Orthorhombic Cd2ZnHgTe4 from first principles

This crystal was built from Cd2MnHgTe4 (Pmm2; itself a constructed crystal) by replacing Mn by Fe, then replacing Fe by Zn.

Method
r2SCAN: meta-GGA DFT (our DFT code), gave the structure
HSE06: hybrid DFT (VASP), at the r2SCAN geometry
PBEsol: plane-wave DFT (our DFT code), relaxed for itself

Computing times, on virtual CPUs of a shared AMD EPYC server
Method | k-points | One run
r2SCAN (our DFT code) | 5×5×4 | 3.4 min on 2 CPUs
r2SCAN (VASP) | 5×5×4 | not given
PBEsol (our DFT code) | 5×5×4 | 2.1 min on 2 CPUs
r2SCAN (our DFT code, second run) | 5×5×4 | 2.1 min on 2 CPUs
HSE06 (VASP) | 3×3×2 | not given
M06-2X (VASP) | 3×3×2 | not given
One run is the wall time to compute the 16-atom cell from scratch, at fixed geometry with those k-points, plus any analysis of its bands, orbitals and charges, which differs between methods.

Spin-orbit coupling is left out of the properties listed below, though the crystal holds Hg and Te.

Properties
Property | r2SCAN | HSE06 | PBEsol
Band gap (eV) | 0.74 | 1.13 | 0.31
Formation energy (eV/atom) | −0.465 | n/a | −0.320
Volume per atom (Å³) | 33.51 | n/a | 32.55
Harmonic-mean electron mass (m_e) | 0.066 | n/a | 0.031

In r2SCAN the valence edge is mainly Te p; the conduction edge is mainly Te s, Cd s and Hg s. M06-2X typically makes a semiconductor's gap 2.3 eV too wide. The hybrid M06-2X in the program VASP disagrees on the band gap, giving 3.47 eV.

Stability
At 0 K, the machine-learned potential MACE-MPA-0 finds no imaginary vibration in a supercell of 64 atoms.

Structure
The crystal is orthorhombic (Pmm2). Its 16-atom cell in extended XYZ format, in Å:
16
Lattice="0 4.549 -6.4669 0 4.549 6.4669 9.1119 0 0" pbc="T T T"
Zn 4.556 4.549 0.011
Zn 4.556 4.549 -6.456
Cd 2.366 2.274 -3.218
Cd 6.746 2.274 -3.218
Cd 2.366 6.823 -3.218
Cd 6.746 6.823 -3.218
Te 0 6.823 1.704
Te 4.556 6.823 1.451
Te 2.394 4.549 4.932
Te 6.717 4.549 4.932
Te 0 2.274 1.704
Te 4.556 2.274 1.451
Te 2.394 4.549 -1.535
Te 6.717 4.549 -1.535
Hg 0 4.549 -6.454
Hg 0 4.549 0.013